Relaxed structures: Aea2 Si2CN4(100) on Ia-3 Lu2O3(100)

3 cells of Si2CN4(100) on 1 of Lu2O3(100), with [013] along [001]; the film is strained by +3.9% and −0.2% in the plane and −2.1% along its normal. The learned potential PET-MAD placed the film on the substrate, for up to three pairs of terminations. DFT then relaxed up to 6 Å on each side of the interface, with the rest of the substrate held and the rest of the film rigid, and the same atoms of each slab alone.

The interface (21 C, 64 Lu, 84 N, 96 O and 42 Si atoms), relaxed in r2SCAN+rVV10:
307
Lattice="10.2395 0 0 0 10.2395 0 0 0 56" pbc="T T F"
O 6.517 3.846 7.497
O 8.832 6.405 7.494
Lu 7.676 5.127 8.636
Lu 5.659 2.553 8.73
Lu 9.704 7.688 8.732
Lu 2.559 0.004 9.123
O 3.798 1.747 9.518
O 1.325 8.504 9.517
O 6.686 1.093 9.806
O 9.054 3.707 9.79
O 6.299 6.54 9.787
O 8.674 9.147 9.804
O 1.27 1.055 10.297
O 6.228 3.75 10.335
O 9.127 6.491 10.334
O 3.849 9.192 10.298
Lu 7.818 2.479 11.029
Lu 7.538 7.766 11.027
Lu 5.226 0.359 11.138
Lu 10.132 9.886 11.138
Lu 2.593 2.447 11.223
Lu 2.527 7.798 11.224
Lu 9.99 4.841 11.255
Lu 5.369 5.402 11.255
O 9.189 1.201 12.22
O 3.978 3.891 12.175
O 1.143 6.353 12.174
O 6.17 9.043 12.221
O 3.575 1.12 12.503
O 1.203 3.571 12.471
O 3.92 6.671 12.47
O 1.545 9.122 12.503
O 8.62 3.979 12.585
O 6.742 6.266 12.583
O 8.974 8.679 12.65
O 6.389 1.565 12.65
Lu 7.679 0.001 13.432
Lu 2.561 5.123 13.361
Lu 4.814 2.562 13.741
Lu 9.9 2.554 13.749
Lu 0.304 7.681 13.742
Lu 5.458 7.688 13.748
Lu 2.559 0 14.096
Lu 7.678 5.121 14.136
O 1.23 1.562 14.884
O 6.349 3.558 14.884
O 9.01 6.682 14.884
O 3.89 8.678 14.884
O 8.678 1.11 15.004
O 3.558 4.01 15.004
O 1.562 6.229 15.004
O 6.682 9.13 15.004
O 4.01 1.23 15.336
O 9.13 3.89 15.336
O 6.229 6.349 15.336
O 1.11 9.01 15.336
Lu 0 0.339 16.334
Lu 2.56 2.56 16.334
Lu 7.68 2.56 16.334
Lu 5.12 4.78 16.334
Lu 0 5.459 16.334
Lu 2.56 7.68 16.334
Lu 7.68 7.68 16.334
Lu 5.12 9.9 16.334
O 6.229 1.23 17.332
O 1.11 3.89 17.332
O 4.01 6.349 17.332
O 9.13 9.01 17.332
O 1.562 1.11 17.665
O 6.682 4.01 17.665
O 8.678 6.229 17.665
O 3.558 9.13 17.665
O 9.01 1.562 17.785
O 3.89 3.558 17.785
O 1.23 6.682 17.785
O 6.349 8.678 17.785
Lu 7.68 0 18.555
Lu 2.56 5.12 18.555
Lu 0.339 2.56 18.894
Lu 5.459 2.56 18.894
Lu 4.78 7.68 18.894
Lu 9.9 7.68 18.894
Lu 2.56 0 19.234
Lu 7.68 5.12 19.234
O 3.89 1.562 20.004
O 9.01 3.558 20.004
O 6.349 6.682 20.004
O 1.23 8.678 20.004
O 6.682 1.11 20.124
O 1.562 4.01 20.124
O 3.558 6.229 20.124
O 8.678 9.13 20.124
O 1.11 1.23 20.456
O 6.229 3.89 20.456
O 9.13 6.349 20.456
O 4.01 9.01 20.456
Lu 5.12 0.339 21.454
Lu 2.56 2.56 21.454
Lu 7.68 2.56 21.454
Lu 0 4.78 21.454
Lu 5.12 5.459 21.454
Lu 2.56 7.68 21.454
Lu 7.68 7.68 21.454
Lu 0 9.9 21.454
O 9.13 1.23 22.452
O 4.01 3.89 22.452
O 1.11 6.349 22.452
O 6.229 9.01 22.452
O 3.558 1.11 22.784
O 8.678 4.01 22.784
O 6.682 6.229 22.784
O 1.562 9.13 22.784
O 6.349 1.562 22.904
O 1.23 3.558 22.904
O 3.89 6.682 22.904
O 9.01 8.678 22.904
Lu 7.68 0.004 23.641
Lu 2.557 5.121 23.623
Lu 4.776 2.551 24.011
Lu 9.925 2.559 24.035
Lu 0.352 7.684 24.026
Lu 5.433 7.691 24.009
Lu 7.702 5.119 24.421
Lu 2.554 10.236 24.357
O 1.238 1.55 25.111
O 3.864 8.663 25.123
O 8.676 1.105 25.229
O 3.509 3.991 25.159
O 1.631 6.253 25.199
O 6.67 9.145 25.195
O 6.332 3.588 25.283
O 9.059 6.655 25.296
O 4.036 1.22 25.519
O 9.121 3.879 25.632
O 6.265 6.377 25.569
O 1.073 9.007 25.559
Lu 4.916 4.859 26.429
Lu 7.693 2.377 26.536
Lu 0.261 5.428 26.527
Lu 7.643 7.85 26.48
Lu 0.019 0.298 26.605
Lu 5.056 9.916 26.595
Lu 2.669 2.47 26.663
Lu 2.481 7.777 26.718
O 6.38 1.069 27.498
O 1.206 3.85 27.543
O 8.931 9.139 27.511
O 4.02 6.417 27.614
O 1.507 1.099 27.844
O 4.01 3.671 27.822
O 3.592 9.135 27.898
O 1.291 6.52 27.977
O 6.303 8.606 27.95
O 8.955 1.632 28.108
Lu 2.723 5.044 28.822
Lu 7.601 10.166 28.752
Lu 0.479 2.431 28.971
Lu 4.739 7.777 29.018
O 2.212 3.388 30.008
O 6.079 6.552 30.057
N 3.607 5.92 30.902
N 7.106 9.379 30.932
N 0.267 2.232 31.163
Si 5.26 6.2 31.376
Si 1.774 2.951 31.486
N 9.727 8.694 32.044
N 4.775 0.255 32.082
C 3.864 1.064 32.087
N 2.979 1.877 32.129
N 8.22 3.707 32.116
N 1.349 7.145 32.111
C 0.415 7.896 32.082
Si 5.889 9.225 32.122
Si 8.32 9.588 32.082
C 7.187 4.346 32.155
N 6.156 4.987 32.231
Si 2.53 5.848 32.218
Si 9.344 2.409 32.328
N 5.12 7.718 32.388
N 1.641 4.383 32.477
N 8.423 0.991 32.574
N 7.063 9.362 33.599
N 3.416 6.04 33.738
N 10.202 2.651 33.839
Si 4.292 7.521 33.913
Si 0.863 4.112 33.993
Si 7.649 0.763 34.082
N 3.243 8.843 34.307
N 10.09 5.429 34.435
C 9.219 6.255 34.546
C 2.364 9.67 34.468
N 1.509 0.277 34.64
N 6.49 1.886 34.55
C 5.682 2.8 34.611
N 4.901 3.708 34.702
N 8.376 7.119 34.671
Si 3.589 4.806 34.941
Si 7.065 8.154 34.947
Si 0.208 1.368 34.958
N 2.147 3.896 35.134
N 5.561 7.332 35.107
N 8.97 0.486 35.153
N 0.429 2.199 36.46
N 3.842 5.613 36.46
N 7.255 9.026 36.46
Si 1.891 3.095 36.64
Si 5.304 6.509 36.64
Si 8.717 9.922 36.64
N 3.179 1.994 36.977
N 6.592 5.407 36.977
N 10.005 8.82 36.977
C 4.083 1.208 37.134
C 7.497 4.621 37.134
C 0.67 8.034 37.134
N 5.016 0.445 37.287
N 8.429 3.858 37.287
N 1.603 7.272 37.287
Si 9.386 2.449 37.61
Si 2.56 5.862 37.61
Si 5.973 9.275 37.61
N 8.493 0.977 37.787
N 1.667 4.39 37.787
N 5.08 7.803 37.787
N 10.203 2.682 39.13
N 3.376 6.095 39.13
N 6.789 9.508 39.13
Si 7.679 0.743 39.308
Si 0.853 4.156 39.308
Si 4.266 7.569 39.308
N 6.728 2.152 39.637
N 10.141 5.565 39.637
N 3.314 8.978 39.637
C 5.789 2.907 39.786
C 9.203 6.32 39.786
C 2.376 9.733 39.786
N 1.475 0.286 39.943
N 4.888 3.699 39.943
N 8.301 7.112 39.943
Si 0.186 1.388 40.276
Si 3.599 4.801 40.276
Si 7.012 8.214 40.276
N 8.961 0.493 40.456
N 2.135 3.906 40.456
N 5.548 7.319 40.456
N 0.429 2.199 41.79
N 3.842 5.613 41.79
N 7.255 9.026 41.79
Si 1.891 3.095 41.97
Si 5.304 6.509 41.97
Si 8.717 9.922 41.97
N 3.179 1.994 42.307
N 6.592 5.407 42.307
N 10.005 8.82 42.307
C 4.083 1.208 42.464
C 7.497 4.621 42.464
C 0.67 8.034 42.464
N 5.016 0.445 42.617
N 8.429 3.858 42.617
N 1.603 7.272 42.617
Si 9.386 2.449 42.941
Si 2.56 5.862 42.941
Si 5.973 9.275 42.941
N 8.493 0.977 43.117
N 1.667 4.39 43.117
N 5.08 7.803 43.117
N 10.214 2.673 44.453
N 3.388 6.086 44.453
N 6.801 9.499 44.453
Si 7.694 0.727 44.639
Si 0.868 4.14 44.639
Si 4.281 7.553 44.639
N 6.673 2.074 45.013
N 10.086 5.487 45.013
N 3.259 8.9 45.013
C 5.795 2.902 45.142
C 9.209 6.315 45.142
C 2.382 9.728 45.142
N 1.539 0.351 45.283
N 4.952 3.765 45.283
N 8.366 7.178 45.283
Si 0.208 1.389 45.608
Si 3.622 4.802 45.608
Si 7.035 8.215 45.608
N 8.972 0.502 45.791
N 2.145 3.915 45.791
N 5.559 7.328 45.791
N 0.383 2.27 47.122
N 3.796 5.683 47.122
N 7.209 9.096 47.122
Si 1.816 3.21 47.39
Si 5.229 6.623 47.39
Si 8.643 10.037 47.39
N 3.117 2.072 47.695
N 6.53 5.485 47.695
N 9.943 8.898 47.695
N 4.933 0.47 47.823
C 3.985 1.252 47.772
N 8.346 3.883 47.823
C 7.398 4.665 47.772
N 1.52 7.296 47.823
C 0.571 8.078 47.772
Si 9.088 2.387 47.887
Si 2.262 5.8 47.887
Si 5.675 9.213 47.887
N 8.418 1.041 48.481
N 1.592 4.454 48.481
N 5.005 7.867 48.481

The strained slab of Aea2 Si2CN4(100) alone (21 C, 84 N and 42 Si atoms), relaxed in r2SCAN+rVV10:
147
Lattice="10.2395 0 0 0 10.2395 0 0 0 30.72" pbc="T T F"
N 0.495 2.135 6.659
N 3.908 5.548 6.659
N 7.321 8.962 6.659
Si 1.856 2.782 7.242
Si 5.269 6.196 7.242
Si 8.682 9.609 7.242
N 3.335 2.018 7.29
N 6.749 5.431 7.29
N 10.161 8.845 7.29
C 4.138 1.093 7.367
C 7.552 4.506 7.367
C 0.725 7.919 7.367
N 4.963 0.228 7.452
N 8.376 3.641 7.452
N 1.55 7.054 7.452
Si 9.502 2.339 7.762
Si 2.676 5.752 7.762
Si 6.089 9.165 7.762
N 8.573 0.895 8.031
N 1.747 4.308 8.031
N 5.16 7.721 8.031
N 10.21 2.669 9.358
N 3.383 6.083 9.358
N 6.796 9.496 9.358
Si 7.679 0.734 9.538
Si 0.853 4.147 9.538
Si 4.266 7.56 9.538
N 6.655 2.079 9.857
N 10.068 5.492 9.857
N 3.242 8.905 9.857
C 5.78 2.911 10.009
C 9.193 6.324 10.009
C 2.367 9.737 10.009
N 1.523 0.359 10.156
N 4.936 3.772 10.156
N 8.349 7.185 10.156
Si 0.186 1.401 10.517
Si 3.6 4.814 10.517
Si 7.013 8.227 10.517
N 8.959 0.506 10.701
N 2.132 3.919 10.701
N 5.545 7.332 10.701
N 0.426 2.21 12.033
N 3.839 5.623 12.033
N 7.252 9.036 12.033
Si 1.888 3.106 12.213
Si 5.301 6.519 12.213
Si 8.715 9.932 12.213
N 3.176 2.004 12.55
N 6.589 5.417 12.55
N 10.002 8.831 12.55
C 4.08 1.218 12.707
C 7.494 4.631 12.707
C 0.667 8.044 12.707
N 5.013 0.456 12.86
N 8.426 3.869 12.86
N 1.6 7.282 12.86
Si 9.383 2.46 13.183
Si 2.557 5.873 13.183
Si 5.97 9.286 13.183
N 8.49 0.987 13.36
N 1.664 4.4 13.36
N 5.077 7.814 13.36
N 10.2 2.692 14.704
N 3.373 6.106 14.704
N 6.787 9.519 14.704
Si 7.676 0.753 14.881
Si 0.85 4.167 14.881
Si 4.263 7.58 14.881
N 6.725 2.163 15.21
N 10.138 5.576 15.21
N 3.312 8.989 15.21
C 5.787 2.918 15.359
C 9.2 6.331 15.359
C 2.373 9.744 15.359
N 1.472 0.296 15.516
N 4.885 3.71 15.516
N 8.298 7.123 15.516
Si 0.183 1.399 15.85
Si 3.596 4.812 15.85
Si 7.009 8.225 15.85
N 8.958 0.504 16.029
N 2.132 3.917 16.029
N 5.545 7.33 16.029
N 0.426 2.21 17.363
N 3.839 5.623 17.363
N 7.252 9.036 17.363
Si 1.888 3.106 17.543
Si 5.301 6.519 17.543
Si 8.715 9.932 17.543
N 3.176 2.004 17.88
N 6.589 5.417 17.88
N 10.002 8.831 17.88
C 4.08 1.218 18.037
C 7.494 4.631 18.037
C 0.667 8.044 18.037
N 5.013 0.456 18.19
N 8.426 3.869 18.19
N 1.6 7.282 18.19
Si 9.383 2.46 18.514
Si 2.557 5.873 18.514
Si 5.97 9.286 18.514
N 8.49 0.987 18.69
N 1.664 4.4 18.69
N 5.077 7.814 18.69
N 10.212 2.683 20.026
N 3.385 6.097 20.026
N 6.798 9.51 20.026
Si 7.691 0.737 20.212
Si 0.865 4.15 20.212
Si 4.278 7.564 20.212
N 6.67 2.084 20.586
N 10.083 5.497 20.586
N 3.256 8.911 20.586
C 5.793 2.913 20.715
C 9.206 6.326 20.715
C 2.38 9.739 20.715
N 1.536 0.362 20.856
N 4.949 3.775 20.856
N 8.363 7.189 20.856
Si 0.206 1.399 21.18
Si 3.619 4.812 21.18
Si 7.032 8.226 21.18
N 8.969 0.513 21.364
N 2.142 3.926 21.364
N 5.556 7.339 21.364
N 0.38 2.28 22.695
N 3.793 5.694 22.695
N 7.206 9.107 22.695
Si 1.813 3.221 22.963
Si 5.227 6.634 22.963
Si 8.64 10.047 22.963
C 3.982 1.262 23.345
N 3.114 2.083 23.268
C 7.395 4.676 23.345
N 6.527 5.496 23.268
C 0.568 8.089 23.345
N 9.94 8.909 23.268
N 4.93 0.48 23.396
N 8.343 3.893 23.396
N 1.517 7.307 23.396
Si 9.085 2.398 23.46
Si 2.259 5.811 23.46
Si 5.672 9.224 23.46
N 8.415 1.051 24.054
N 1.589 4.465 24.054
N 5.002 7.878 24.054
